Relaxed structures: Rh(111) on Sc2O3(110) (bixbyite structure)

The metal film is strained to fit the substrate, and the learned potential PET-MAD placed it. DFT then relaxed the substrate's upper half and the film's two nearest planes, with the rest of the film rigid.

The substrate's slab alone (96 O and 64 Sc atoms), relaxed in r2SCAN+rVV10:
160
Lattice="5.6656 8.0123 0 -11.3311 8.0123 0 0 0 31.9654" pbc="T T F"
O -3.72 6.732 5.508
O -5.975 9.213 5.5
O 2.523 9.213 5.5
O -6.553 14.744 5.508
Sc 1.056 5.086 5.617
O -8.065 7.026 5.58
O 0.433 7.026 5.58
Sc -1.777 13.098 5.617
O 2.112 3.327 5.669
O -0.721 11.339 5.669
O -0.839 4.728 5.83
Sc -1.653 6.725 5.796
Sc -7.3 10.675 5.794
Sc 1.199 10.674 5.794
O -3.671 12.741 5.83
Sc -4.486 14.737 5.796
O -10.475 8.684 5.874
O -1.977 8.684 5.874
Sc -4.054 8.734 5.96
Sc 4.444 8.734 5.96
O -3.653 3.979 7
Sc -6.903 7.855 7.01
Sc 1.595 7.855 7.01
O -6.486 11.991 7
Sc 1.361 2.012 7.245
O -6.36 5.746 7.156
O 2.139 5.746 7.156
Sc -1.472 10.024 7.245
O -0.69 2.316 7.304
Sc -4.261 5.977 7.326
O -3.523 10.328 7.304
Sc -7.094 13.989 7.326
O -7.857 9.677 7.42
O 0.641 9.677 7.42
Sc -1.625 4.112 7.621
Sc -4.458 12.124 7.621
O -2.196 6.198 7.683
O -4.843 7.965 7.674
O 3.655 7.965 7.674
O -5.028 14.211 7.683
O -7.677 7.304 8.915
O 0.821 7.304 8.915
O -10.514 8.743 8.933
O -2.015 8.743 8.933
Sc -7.31 11.159 8.887
Sc 1.189 11.159 8.887
O 1.894 3.238 8.996
O -0.939 11.25 8.996
Sc -1.202 1.279 9.107
Sc -6.884 5.287 9.134
Sc 1.614 5.287 9.134
Sc -4.035 9.291 9.107
O -0.41 4.862 9.195
O -3.243 12.874 9.195
O -2.437 3.002 9.269
O -4.722 5.174 9.267
O -5.269 11.015 9.269
O -7.555 13.187 9.267
Sc -9.705 6.878 9.362
Sc -1.206 6.878 9.362
O -4.995 8.108 10.507
O 3.503 8.108 10.507
Sc -9.721 9.876 10.559
Sc -1.223 9.876 10.559
O -7.57 10.054 10.587
O 0.928 10.054 10.587
Sc -1.422 4.009 10.836
O -2.42 5.863 10.77
Sc -7.082 8.01 10.808
Sc 1.416 8.01 10.808
Sc -4.255 12.021 10.836
O -5.253 13.876 10.77
O -0.412 2.149 10.91
O -3.245 10.161 10.91
O -6.601 5.97 11.083
O 1.897 5.97 11.083
Sc -4.452 6.153 11.085
Sc 4.046 6.153 11.085
O -9.168 7.912 11.157
O -0.669 7.912 11.157
Sc -1.623 1.147 12.319
Sc -4.455 9.16 12.319
O 1.894 2.821 12.402
O -0.41 4.99 12.41
O -0.939 10.833 12.402
O -3.242 13.002 12.41
O -2.429 3.14 12.473
O -5.262 11.152 12.473
Sc -1.62 6.715 12.57
Sc -7.292 10.733 12.59
Sc 1.207 10.733 12.59
Sc -4.453 14.728 12.57
O -4.739 4.774 12.662
O -3.655 7.283 12.732
O 4.844 7.283 12.732
O -6.488 8.734 12.72
O 2.011 8.734 12.72
O -7.571 12.787 12.662
Sc -6.884 4.873 12.848
Sc 1.614 4.873 12.848
O -0.678 1.776 14.045
O -9.3 7.996 13.977
O -0.802 7.995 13.977
O -3.511 9.788 14.045
Sc -1.214 3.85 14.051
Sc -4.047 11.862 14.051
Sc 1.414 2.002 14.259
Sc -4.259 6.008 14.293
Sc 4.239 6.008 14.293
O -6.333 6.34 14.259
O 2.166 6.34 14.259
Sc -1.419 10.014 14.259
O -2.172 5.66 14.366
O -5.005 13.672 14.366
Sc -7.302 8.164 14.513
Sc 1.196 8.164 14.513
O -7.841 10.243 14.574
O 0.657 10.243 14.574
O 0.822 4.009 14.651
O -2.011 12.021 14.651
Sc -1.652 7.105 15.805
Sc -4.485 15.118 15.805
O -2.044 3.248 15.867
O -4.857 4.715 15.919
O -3.761 7.242 15.9
O 4.737 7.241 15.9
O -4.877 11.261 15.867
O -7.69 12.728 15.919
Sc -1.217 1.267 16.063
Sc -6.862 5.294 16.142
Sc 1.636 5.294 16.142
O -10.402 9.21 16.133
O -1.903 9.21 16.133
Sc -4.05 9.279 16.063
O -8.081 7.011 16.218
O 0.417 7.011 16.218
O -6.116 8.893 16.156
O 2.382 8.893 16.156
Sc -6.947 10.852 16.459
Sc 1.552 10.852 16.459
O 0.706 4.085 17.477
Sc -4.012 5.781 17.463
O -1.918 5.99 17.459
O -2.127 12.097 17.477
Sc -6.845 13.793 17.463
O -4.751 14.003 17.459
Sc -1.465 3.984 17.646
Sc -7.094 7.987 17.61
Sc 1.405 7.986 17.61
Sc -4.298 11.997 17.646
Sc 1.151 2.216 17.805
O -5.894 6.429 17.837
O 2.604 6.429 17.837
O -8.177 9.72 17.816
O 0.322 9.72 17.816
Sc -1.681 10.229 17.805
O -0.845 1.958 17.983
O -3.678 9.97 17.983
O -3.442 3.921 18.064
O -6.275 11.934 18.064

The strained film alone (80 Rh atoms), relaxed in r2SCAN+rVV10:
80
Lattice="5.6656 8.0123 0 -11.3311 8.0123 0 0 0 31.9654" pbc="T T F"
Rh 0.162 2.24 20.433
Rh -2.104 3.843 20.433
Rh 0.445 5.045 20.433
Rh -4.37 5.445 20.433
Rh 2.995 6.247 20.433
Rh -1.821 6.647 20.433
Rh -6.637 7.048 20.433
Rh 0.729 7.849 20.433
Rh -4.087 8.25 20.433
Rh -8.903 8.65 20.433
Rh 3.278 9.051 20.433
Rh -1.538 9.451 20.433
Rh -6.353 9.852 20.433
Rh 1.012 10.653 20.433
Rh -3.804 11.054 20.433
Rh -8.62 11.455 20.433
Rh -1.254 12.256 20.433
Rh -6.07 12.656 20.433
Rh -3.521 13.858 20.433
Rh -5.787 15.461 20.433
Rh -0.773 0.917 22.524
Rh -3.04 2.519 22.524
Rh -0.49 3.721 22.524
Rh -5.306 4.122 22.524
Rh 2.059 4.923 22.524
Rh -2.756 5.324 22.524
Rh -7.572 5.724 22.524
Rh -0.207 6.526 22.524
Rh -5.022 6.926 22.524
Rh -9.838 7.327 22.524
Rh 2.343 7.727 22.524
Rh -2.473 8.128 22.524
Rh -7.289 8.529 22.524
Rh 0.076 9.33 22.524
Rh -4.739 9.73 22.524
Rh -9.555 10.131 22.524
Rh -2.19 10.932 22.524
Rh -7.005 11.333 22.524
Rh -4.456 12.535 22.524
Rh -6.722 14.137 22.524
Rh -1.428 2.396 24.6
Rh 1.122 3.598 24.6
Rh -3.694 3.999 24.6
Rh -1.144 5.2 24.6
Rh -5.96 5.601 24.6
Rh 1.405 6.402 24.6
Rh -3.41 6.803 24.6
Rh -8.226 7.204 24.6
Rh 3.955 7.604 24.6
Rh -0.861 8.005 24.6
Rh -5.677 8.405 24.6
Rh -10.492 8.806 24.6
Rh 1.689 9.207 24.6
Rh -3.127 9.607 24.6
Rh -7.943 10.008 24.6
Rh -0.578 10.809 24.6
Rh -5.393 11.21 24.6
Rh -2.844 12.412 24.6
Rh -7.66 12.812 24.6
Rh -5.11 14.014 24.6
Rh 0.178 2.263 26.787
Rh -2.089 3.865 26.787
Rh 0.461 5.067 26.787
Rh -4.355 5.468 26.787
Rh 3.01 6.269 26.787
Rh -1.805 6.669 26.787
Rh -6.621 7.07 26.787
Rh 0.744 7.871 26.787
Rh -4.071 8.272 26.787
Rh -8.887 8.672 26.787
Rh 3.294 9.073 26.787
Rh -1.522 9.474 26.787
Rh -6.338 9.874 26.787
Rh 1.027 10.676 26.787
Rh -3.788 11.076 26.787
Rh -8.604 11.477 26.787
Rh -1.239 12.278 26.787
Rh -6.054 12.679 26.787
Rh -3.505 13.88 26.787
Rh -5.771 15.483 26.787
